Relaxed structures from a DFT study of a free-standing (101) film of 6 cation layers cut from rutile (P42/mnm) SnO2; at +2% biaxial strain, bare

They can include metastable forms, forms that only their symmetry keeps from distorting, and reference structures, such as a clean host or a free molecule. Many lattices were held, and may come from another functional. Learned potentials proposed many of the starting structures, and made any amorphous part.

A bulk crystal (SnO2), relaxed in r2SCAN+rVV10 with the lattice of the film's plane held:
{"group": "P2_1/c", "cell": {"a": 3.186, "b": 4.843, "c": 5.663, "beta": 122.3}, "sites": [["O", "4e", 0.3081, 0.6919, 0.3038], ["Sn", "2a", 0, 0, 0]]}

A film (24 O and 12 Sn atoms), relaxed in r2SCAN+rVV10:
36
Lattice="4.8429 0 0 0 5.8404 0 0 0 28.7" pbc="T T F"
O 3.918 1.581 7.012
O 3.347 4.501 7.012
Sn 2.618 0.292 7.859
Sn 4.648 3.212 7.859
O 1.491 2.03 8.526
O 0.932 4.95 8.526
O 3.357 0.496 9.728
O 3.909 3.416 9.728
Sn 2.38 2.197 10.422
Sn 0.043 5.117 10.422
O 0.92 0.977 11.209
O 1.503 3.897 11.209
O 3.322 2.303 12.266
O 3.943 5.223 12.266
Sn 4.827 1.091 13.047
Sn 2.439 4.011 13.047
O 0.918 2.794 13.811
O 1.504 5.714 13.811
O 3.925 1.221 14.889
O 3.339 4.141 14.889
Sn 2.405 0.003 15.653
Sn 0.017 2.924 15.653
O 1.521 1.711 16.434
O 0.9 4.632 16.434
O 3.34 0.118 17.491
O 3.924 3.038 17.491
Sn 2.464 1.817 18.278
Sn 4.8 4.737 18.278
O 0.935 0.598 18.972
O 1.486 3.518 18.972
O 3.352 1.985 20.174
O 3.911 4.905 20.174
Sn 0.195 0.802 20.841
Sn 2.225 3.723 20.841
O 0.925 2.433 21.688
O 1.495 5.353 21.688
